Relaxed structures: Ho on AlGaAs2(110)

The contact is strained to fit the semiconductor's face, in one or more orientations, and the learned potential PET-MAD chose the terminations. DFT then relaxed each cell, with the semiconductor's middle held.

A periodic cell with two interfaces (Al14As32Ga14Ho20), relaxed in r2SCAN:
80
Lattice="4.0147 5.6667 0 -4.0147 5.6667 0 0.7663 0.2156 42.8951" pbc="T T T"
Al -2.007 2.833 0
Al 2.007 2.833 0
As 0 4.245 0
As 0 9.911 0
Ga 0 5.667 2.007
Ga 4.015 5.667 2.007
As -2.007 7.089 2.007
As 2.007 7.089 2.007
Al 2.007 2.833 4.015
As 0 4.245 4.015
Al 2.007 8.5 4.015
As 0 9.911 4.015
Ga 0 5.667 6.022
Ga 4.015 5.667 6.022
As -2.007 7.089 6.022
As 2.007 7.089 6.022
As 0.001 4.223 8.019
As -0.003 9.915 8.008
Al 2.017 2.819 8.062
Al 1.996 8.493 8.054
Ga 4.013 5.754 9.939
Ga 0.004 5.661 10.002
As -1.979 7.118 10.132
As 1.98 7.125 10.114
As 0.002 4.123 11.962
As -0.013 10.045 11.954
Al 2.142 2.81 12.307
Al 1.858 8.466 12.284
Ho -1.921 5.766 13.331
Ho 1.92 5.791 13.37
Ho 0.082 3.096 14.791
Ho -0.045 8.744 14.888
As 4.091 5.961 15.18
As -0.117 5.859 15.466
Ho 2.102 6.402 16.964
Ho -2.199 6.294 17.355
Ga -1.136 9.141 17.701
Ho 0.185 3.86 18.609
Ho 0.996 8.299 19.485
As -2.108 5.221 20.037
Ho 2.946 5.47 20.033
Ho -1.759 7.797 21.137
Ho -0.159 4.312 21.976
Ho 0.538 10.311 22.708
Ho 1.598 7.04 22.835
Ga 0.524 1.807 23.418
Ho 1.748 4.072 24.947
As 0.378 8.678 25.027
Ho -1.236 6.18 25.384
Ho 2.86 7.347 25.762
As 0.828 5.87 27.293
As -3.235 6.083 27.404
Ho 0.648 8.849 27.985
Ho 0.743 3.155 28.3
Ho -1.187 5.917 29.33
Ho 2.763 5.925 29.329
Al -1.164 8.599 30.628
Al -1.356 2.919 30.665
As 0.758 4.404 30.907
As 0.766 10.192 30.858
As -1.224 7.316 32.801
As 2.752 7.303 32.824
Ga -3.245 5.918 32.899
Ga 0.758 5.868 32.907
Al -1.235 8.702 34.845
Al -1.251 3.036 34.852
As 0.764 4.434 34.888
As 0.764 10.124 34.874
Ga -3.248 5.882 36.873
Ga 0.766 5.882 36.873
As -1.241 7.305 36.873
As 2.774 7.305 36.873
Al -1.241 3.049 38.88
As 0.766 4.46 38.88
Al -1.241 8.716 38.88
As 0.766 10.127 38.88
Ga -3.248 5.882 40.888
Ga 0.766 5.882 40.888
As -1.241 7.305 40.888
As 2.774 7.305 40.888
